Relaxed point defects in TaW2Ti2C5 (R-3m)

Each is one defect in a periodic cell, named by the atoms that it adds and removes. Nearby atoms may have rearranged, and its site needn't be the most stable one. Unless it was free, the lattice is the bulk crystal's, which may come from another functional.

Cu in place of one Ti atom (C45CuTa9Ti17W18), relaxed in r2SCAN:
90
Lattice="4.5647 7.9062 0 -9.1293 0 0 6.0862 3.5139 12.9075" pbc="T T T"
Ta -6.086 0.005 0.002
Ta -3.044 0.004 0.005
Ta -7.603 2.633 0.002
Ta -1.525 2.634 0.002
Ta -6.084 5.268 0.005
Ta -3.046 5.269 0.002
Ta 0 5.271 0
Ta 4.565 7.907 0.018
C -7.604 0.88 1.317
C -4.564 0.88 1.305
C -1.524 0.881 1.317
C -6.085 3.514 1.305
C -3.043 3.514 1.304
C 0 3.509 1.314
C -4.564 6.146 1.317
C -1.526 6.152 1.314
C 1.526 6.152 1.314
W -6.073 1.765 2.602
W -3.055 1.765 2.603
W 0 1.752 2.64
W -4.564 4.378 2.603
W -1.522 4.392 2.63
W 1.522 4.392 2.629
W -3.047 7.03 2.64
W 0 7.028 2.629
W 3.048 7.03 2.64
C -3.042 3.515 3.907
C 0 3.508 3.914
C 3.042 3.515 3.906
C 4.564 6.142 3.887
C -1.527 6.152 3.914
C 1.527 6.152 3.913
C 0 8.783 3.906
C 3.037 8.788 3.887
C 6.093 8.788 3.886
Ti -4.565 2.635 5.176
Ti -1.502 2.607 5.188
Ti 1.502 2.607 5.187
Ti -3.058 5.302 5.188
Ti -0.001 5.271 5.203
Ti 3.058 5.301 5.186
Ti -1.556 7.904 5.187
Ti 1.556 7.904 5.186
Cu 4.565 7.907 5.528
C 4.565 4.402 6.441
C 1.53 9.658 6.441
C 7.599 9.658 6.44
C 0 1.819 6.497
C -1.519 4.394 6.455
C 1.52 4.394 6.454
C -2.989 6.997 6.497
C 0 7.025 6.454
C 2.99 6.997 6.497
Ti -3.039 3.516 7.698
Ti 0 3.515 7.707
Ti 3.04 3.516 7.697
Ti -1.52 6.149 7.707
Ti 1.521 6.149 7.705
Ti 4.565 6.156 7.686
Ti 0 8.781 7.697
Ti 3.049 8.781 7.686
Ti 6.081 8.782 7.684
C -4.565 2.635 8.985
C -1.525 2.637 8.992
C 1.525 2.636 8.992
C -3.044 5.267 8.992
C 0 5.271 8.997
C 3.044 5.266 8.991
C -1.519 7.909 8.992
C 1.518 7.909 8.991
C 4.565 7.907 8.985
W -1.526 4.39 10.284
W 1.524 4.39 10.281
W 4.565 4.389 10.277
W -0.001 7.031 10.281
W 3.042 7.027 10.27
W 6.087 7.027 10.27
W 1.519 9.665 10.277
W 4.564 9.664 10.27
W 7.609 9.664 10.274
C -0.002 5.27 11.588
C 3.045 5.271 11.588
C 6.085 5.27 11.595
C 1.522 7.908 11.588
C 4.565 7.906 11.59
C 7.606 7.907 11.593
C 3.041 10.541 11.595
C 6.086 10.539 11.593
C 9.131 10.542 11.593
Ta 1.521 6.149 12.887

Cu in place of one Ta atom (C45CuTa8Ti18W18), relaxed in r2SCAN:
90
Lattice="4.5647 7.9062 0 -9.1293 0 0 6.0862 3.5139 12.9075" pbc="T T T"
Ta -6.149 0 0
Ta -2.98 0 0
Cu 0 0 0
Ta -4.565 2.635 0.048
Ta -1.491 2.582 0
Ta 1.491 2.581 0
Ta -3.074 5.324 0
Ta 3.074 5.325 0
C -7.606 0.88 1.329
C -4.564 0.873 1.312
C -1.523 0.88 1.329
C -6.091 3.517 1.312
C -3.038 3.517 1.312
C 0 3.515 1.308
C -4.564 6.147 1.329
C -1.521 6.149 1.308
C 1.521 6.149 1.308
W -6.07 1.766 2.648
W -3.058 1.766 2.649
W 0.001 1.758 2.616
W -4.564 4.374 2.649
W -1.522 4.392 2.625
W 1.523 4.393 2.624
W -3.042 7.028 2.616
W 0.001 7.029 2.624
W 3.042 7.027 2.616
C -3.041 3.515 3.922
C 0 3.512 3.91
C 3.041 3.515 3.921
C 4.564 6.146 3.908
C -1.524 6.15 3.91
C 1.524 6.151 3.91
C 0.001 8.782 3.921
C 3.04 8.786 3.908
C 6.089 8.786 3.907
Ti -4.563 2.636 5.218
Ti -1.523 2.636 5.197
Ti 1.52 2.637 5.192
Ti -3.043 5.269 5.197
Ti 0 5.271 5.198
Ti 3.042 5.271 5.198
Ti -1.521 7.904 5.192
Ti 1.521 7.905 5.198
Ti 4.563 7.905 5.188
C -3.044 1.758 6.457
C 0.001 1.756 6.45
C 3.043 1.757 6.454
C -1.521 4.393 6.454
C 1.52 4.394 6.454
C 4.566 4.391 6.457
C 0.001 7.026 6.454
C 3.043 7.027 6.453
C 6.085 7.029 6.45
Ti -3.041 3.515 7.72
Ti 0 3.515 7.709
Ti 3.042 3.516 7.715
Ti -1.521 6.149 7.709
Ti 1.522 6.15 7.709
Ti 4.565 6.151 7.71
Ti 0.001 8.783 7.715
Ti 3.044 8.784 7.71
Ti 6.085 8.784 7.69
C -4.567 2.634 9.001
C -1.518 2.634 8.999
C 1.521 2.638 8.986
C -3.043 5.274 8.999
C -0.002 5.269 8.998
C 3.045 5.27 8.997
C -1.52 7.905 8.986
C 1.522 7.908 8.997
C 4.563 7.905 8.986
W -1.521 4.393 10.291
W 1.521 4.391 10.284
W 4.563 4.393 10.291
W -0.001 7.027 10.284
W 3.043 7.028 10.282
W 6.086 7.046 10.258
W 1.521 9.662 10.291
W 4.58 9.654 10.258
W 7.592 9.654 10.259
C 0 5.271 11.599
C 3.042 5.271 11.599
C 6.086 5.273 11.579
C 1.521 7.905 11.599
C 4.56 7.903 11.595
C 7.613 7.903 11.596
C 3.045 10.54 11.579
C 6.086 10.547 11.596
C 9.128 10.541 11.579
Ta 6.086 8.785 12.86

Cu in place of one W atom (C45CuTa9Ti18W17), relaxed in r2SCAN:
90
Lattice="4.5647 7.9062 0 -9.1293 0 0 6.0862 3.5139 12.9075" pbc="T T T"
Ta -1.521 2.686 0.132
Ta -2.999 5.246 0.132
Ta -0.043 5.246 0.133
C -7.601 0.882 1.298
C -4.571 0.883 1.298
C -1.521 0.863 1.311
C -6.086 3.506 1.298
C -3.093 3.485 1.295
C 0.05 3.485 1.295
C -4.578 6.157 1.311
C -1.522 6.207 1.295
C 1.536 6.157 1.312
W -3.07 1.742 2.619
W 0.027 1.742 2.62
W -6.086 1.757 2.628
W -4.591 4.377 2.619
W 1.549 4.377 2.619
W 3.044 7.028 2.627
W -3.043 7.059 2.62
W 0 7.059 2.619
Cu -1.522 4.392 3.15
C -3.115 3.472 3.926
C 0.072 3.472 3.926
C 3.043 3.499 3.926
C 1.522 6.149 3.904
C 4.565 6.149 3.905
C -1.522 6.232 3.926
C -0.013 8.792 3.926
C 3.043 8.785 3.905
C 6.098 8.792 3.926
Ti -4.57 2.632 5.197
Ti -1.522 2.635 5.153
Ti 1.527 2.632 5.197
Ti -3.044 5.271 5.153
Ti 0 5.271 5.151
Ti 3.043 5.27 5.188
Ti -1.522 7.912 5.197
Ti 1.52 7.907 5.188
Ti 4.566 7.907 5.19
C -1.522 4.392 6.437
C 1.525 4.393 6.447
C 4.562 4.394 6.448
C 0.003 7.03 6.447
C 3.044 7.028 6.444
C 6.083 7.03 6.449
C 1.521 9.66 6.448
C 4.565 9.659 6.449
C 7.608 9.663 6.48
Ti -3.04 3.516 7.686
Ti -0.002 3.515 7.687
Ti 3.043 3.514 7.705
Ti -1.522 6.147 7.687
Ti 1.52 6.149 7.692
Ti 4.566 6.15 7.698
Ti 0 8.785 7.705
Ti 3.045 8.786 7.698
Ti 6.085 8.784 7.711
C -4.563 2.636 8.983
C -1.519 2.631 8.982
C 1.518 2.632 8.987
C -3.046 5.275 8.982
C 0 5.271 8.967
C 3.046 5.277 8.986
C -1.527 7.905 8.987
C 1.528 7.906 8.986
C 4.563 7.905 8.993
W -1.523 4.391 10.252
W 1.523 4.391 10.254
W 4.565 4.393 10.267
W 0 7.029 10.254
W 3.047 7.03 10.279
W 6.082 7.029 10.279
W 1.523 9.663 10.267
W 4.564 9.659 10.279
W 7.607 9.663 10.272
C -0.001 5.27 11.529
C 3.058 5.275 11.589
C 6.072 5.275 11.589
C 1.532 7.917 11.589
C 4.565 7.907 11.61
C 7.596 7.916 11.59
C 3.039 10.527 11.589
C 6.089 10.527 11.59
C 9.13 10.542 11.572
Ta -3.043 3.514 12.897
Ta 0 3.527 12.856
Ta 3.043 3.513 12.898
Ta -1.51 6.143 12.856
Ta 1.51 6.143 12.857
Ta 0 8.785 12.898

Cu in place of one C atom (C44CuTa9Ti18W18), relaxed in r2SCAN:
90
Lattice="4.5647 7.9062 0 -9.1293 0 0 6.0862 3.5139 12.9075" pbc="T T T"
Ta -1.519 2.561 0.119
Ta -3.107 5.31 0.119
Ta 0.068 5.31 0.118
C -7.598 0.884 1.31
C -4.569 0.885 1.309
C -6.083 3.507 1.309
C -3.046 3.512 1.342
C 0.009 3.512 1.342
C -1.519 6.158 1.342
C -1.519 0.839 1.356
C -4.597 6.171 1.356
C 1.561 6.172 1.355
W -6.083 1.759 2.638
W 1.533 4.387 2.649
W 0.001 7.04 2.649
W 3.047 7.03 2.648
W -3.049 1.756 2.653
W 0.013 1.755 2.652
W -4.569 4.388 2.653
W -1.519 4.394 2.656
W -3.038 7.039 2.652
C -3.047 3.512 3.932
C 0.009 3.511 3.929
C 3.046 3.507 3.925
C 1.519 6.148 3.929
C 4.573 6.149 3.933
C -1.519 6.159 3.929
C -0.004 8.791 3.925
C 3.047 8.792 3.933
C 6.095 8.79 3.925
Ti -4.562 2.637 5.215
Ti -1.518 2.637 5.211
Ti 1.524 2.634 5.206
Ti -3.04 5.273 5.211
Ti 0.001 5.271 5.205
Ti 3.048 5.275 5.21
Ti -1.521 7.909 5.206
Ti 1.528 7.908 5.21
Ti 4.567 7.907 5.221
C -1.518 4.394 6.444
C 1.524 4.394 6.442
C 0.003 7.029 6.442
C 4.567 4.401 6.451
C 3.048 7.03 6.457
C 6.087 7.031 6.458
C 1.53 9.661 6.451
C 4.568 9.662 6.458
C 7.605 9.661 6.452
Ti -3.039 3.516 7.71
Ti 0.004 3.519 7.696
Ti 3.045 3.516 7.707
Ti 1.522 6.149 7.693
Ti -1.515 6.15 7.696
Ti 4.568 6.154 7.728
Ti 0.003 8.785 7.707
Ti 3.049 8.785 7.728
Ti 6.087 8.785 7.73
C -1.545 2.661 8.949
C 1.551 2.661 8.949
C -3.033 5.238 8.949
C 3.038 5.238 8.948
C -1.485 7.919 8.949
C 1.49 7.918 8.948
C -4.562 2.637 8.999
C 0.003 5.272 8.972
C 4.567 7.908 9.127
W 1.539 4.385 10.25
W 2.89 6.939 10.194
W 6.245 6.939 10.194
W 0.002 7.047 10.25
W 4.567 9.845 10.194
W -1.536 4.384 10.25
W 4.567 4.391 10.27
W 1.522 9.666 10.27
W 7.613 9.666 10.271
Cu 4.567 7.908 11.52
C 0.002 5.272 11.605
C 3.047 5.262 11.579
C 6.087 5.262 11.58
C 1.516 7.914 11.579
C 7.618 7.914 11.58
C 3.036 10.547 11.58
C 6.098 10.547 11.58
C 9.132 10.543 11.58
Ta -3.034 3.519 12.888
Ta 3.039 3.52 12.888
Ta 1.548 6.165 12.859
Ta 7.587 6.164 12.86
Ta 0.003 8.778 12.888
Ta 4.567 11.394 12.86
